Relaxed structures: C2/m Nb2Se(100) on Fm-3m Cu(100)

2 cells of Nb2Se(100) on 10 of Cu(100), with [010] along [001]; the film is strained by +4.2% and −4.2% in the plane and +0.4% along its normal. The learned potential PET-MAD placed the film on the substrate, for up to three pairs of terminations. DFT then relaxed up to 6 Å on each side of the interface, with the rest of the substrate held and the rest of the film rigid, and the same atoms of each slab alone.

The interface (70 Cu, 32 Nb and 16 Se atoms), relaxed in r2SCAN+rVV10:
118
Lattice="2.5239 2.5239 0 -12.6197 12.6197 0 0 0 38.4" pbc="T T F"
Cu 0 2.523 6.931
Cu 2.524 2.523 6.931
Cu -2.524 5.047 6.931
Cu 0 5.047 6.931
Cu -5.048 7.571 6.931
Cu -2.524 7.571 6.931
Cu -7.572 10.095 6.931
Cu -5.048 10.095 6.931
Cu -10.096 12.618 6.931
Cu -7.572 12.618 6.931
Cu 1.261 1.261 8.649
Cu -1.263 3.784 8.649
Cu 1.261 3.784 8.649
Cu -3.787 6.308 8.649
Cu -1.263 6.308 8.649
Cu -6.311 8.832 8.649
Cu -3.787 8.832 8.649
Cu -8.834 11.356 8.649
Cu -6.311 11.356 8.649
Cu -8.834 13.88 8.649
Cu 0.001 0.001 10.427
Cu -2.523 2.525 10.427
Cu 0.001 2.525 10.427
Cu -5.047 5.049 10.427
Cu -2.523 5.049 10.427
Cu -7.571 7.573 10.427
Cu -5.047 7.573 10.427
Cu -10.095 10.097 10.427
Cu -7.571 10.097 10.427
Cu -10.095 12.62 10.427
Cu -1.262 1.262 12.181
Cu 1.262 1.262 12.181
Cu -3.786 3.786 12.181
Cu -1.262 3.786 12.181
Cu -6.31 6.31 12.181
Cu -3.786 6.31 12.181
Cu -8.834 8.834 12.181
Cu -6.31 8.834 12.181
Cu -11.358 11.358 12.181
Cu -8.834 11.358 12.181
Cu -5.032 5.033 13.888
Cu -2.513 5.038 13.919
Cu -7.587 7.588 13.907
Cu -5.046 7.571 13.891
Cu -2.501 2.502 13.956
Cu 0.014 2.511 14
Cu -10.13 10.131 14.01
Cu -7.616 10.141 13.953
Cu -12.611 12.612 14.013
Cu -10.101 12.625 14.017
Cu -3.794 3.795 15.642
Cu -6.261 6.262 15.612
Cu -3.799 6.323 15.649
Cu -6.315 8.84 15.582
Cu -1.288 3.813 15.729
Cu -8.859 8.861 15.715
Cu -1.298 1.3 15.829
Cu 1.259 1.267 15.828
Cu -11.343 11.345 15.895
Cu -8.828 11.353 15.862
Cu -7.505 7.507 17.184
Cu -2.619 5.144 17.354
Cu -5.032 7.557 17.383
Cu -5.037 5.039 17.467
Cu -0.058 0.06 17.553
Cu -2.703 2.706 17.616
Cu -0.174 2.701 17.612
Cu -7.443 9.97 17.557
Cu -9.955 9.958 17.739
Cu -10.018 12.545 17.657
Se 1.089 1.434 19.624
Nb -8.1 8.108 19.576
Nb -1.574 1.577 19.706
Se -5.393 7.917 19.705
Nb -1.911 4.439 19.773
Nb -8.38 10.908 19.882
Se -4.527 4.534 20.399
Se -10.897 10.907 20.548
Nb -3.704 8.748 21.574
Nb -10.018 15.06 21.657
Nb -6.562 9.083 21.942
Nb -0.214 2.733 21.957
Nb -2.986 2.999 22.15
Nb -9.32 9.332 22.194
Nb -3.284 5.822 22.457
Nb -9.604 12.146 22.575
Se -4.981 7.491 23.563
Se -11.292 13.801 23.635
Nb 1.282 3.726 24.363
Nb -1.545 4.108 24.405
Nb -5.028 10.036 24.363
Nb -7.855 10.418 24.405
Se -4.188 4.22 24.502
Se -10.498 10.53 24.502
Se 2.444 2.575 26.626
Se -3.866 8.884 26.626
Nb -0.196 2.687 26.728
Nb -6.506 8.997 26.728
Nb -3.027 3.071 26.777
Nb -9.337 9.38 26.777
Se -3.065 5.604 27.568
Se -9.375 11.914 27.568
Nb -4.748 7.255 28.608
Nb -11.058 13.565 28.608
Nb 1.256 3.78 28.9
Nb -5.053 10.09 28.9
Nb -1.54 4.08 29.203
Nb -7.85 10.39 29.203
Nb -4.362 4.371 29.557
Nb -10.672 10.681 29.557
Se -3.509 8.542 30.675
Se -9.819 14.852 30.675
Nb 0.212 2.301 31.091
Nb -6.098 8.611 31.091
Nb -2.569 2.574 31.442
Nb -8.879 8.884 31.442
Se -2.686 5.212 31.54
Se -8.995 11.522 31.54

The strained slab of C2/m Nb2Se(100) alone (32 Nb and 16 Se atoms), relaxed in r2SCAN+rVV10:
48
Lattice="2.5239 2.5239 0 -12.6197 12.6197 0 0 0 25.6" pbc="T T F"
Se 0.924 1.608 6.841
Se -5.386 7.918 6.841
Nb -1.717 1.727 6.944
Nb -8.027 8.037 6.944
Nb -1.954 4.492 7.256
Nb -8.264 10.802 7.256
Se -4.568 4.587 7.687
Se -10.878 10.897 7.687
Nb -6.236 6.239 8.812
Nb -12.546 12.549 8.812
Nb -0.235 2.762 9.166
Nb -6.545 9.072 9.166
Nb -3.014 3.037 9.439
Nb -9.324 9.347 9.439
Nb -3.329 5.877 9.745
Nb -9.639 12.187 9.745
Se -5.007 7.523 10.816
Se -11.317 13.833 10.816
Nb 1.259 3.756 11.598
Nb -1.568 4.138 11.64
Nb -5.051 10.066 11.598
Nb -7.878 10.448 11.64
Se -4.21 4.25 11.736
Se -10.52 10.56 11.736
Se 2.421 2.604 13.861
Se -3.889 8.914 13.861
Nb -0.218 2.717 13.963
Nb -3.05 3.1 14.012
Nb -6.528 9.027 13.963
Nb -9.359 9.41 14.012
Se -3.088 5.634 14.803
Se -9.398 11.944 14.803
Nb -4.771 7.285 15.842
Nb -11.081 13.595 15.842
Nb 1.234 3.81 16.135
Nb -5.076 10.12 16.135
Nb -1.563 4.11 16.438
Nb -7.873 10.42 16.438
Nb -4.384 4.401 16.791
Nb -10.694 10.711 16.791
Se -3.532 8.572 17.909
Se -9.842 14.882 17.909
Nb 0.189 2.331 18.326
Nb -6.121 8.641 18.326
Nb -2.591 2.604 18.677
Nb -8.901 8.914 18.677
Se -2.708 5.242 18.774
Se -9.018 11.552 18.774
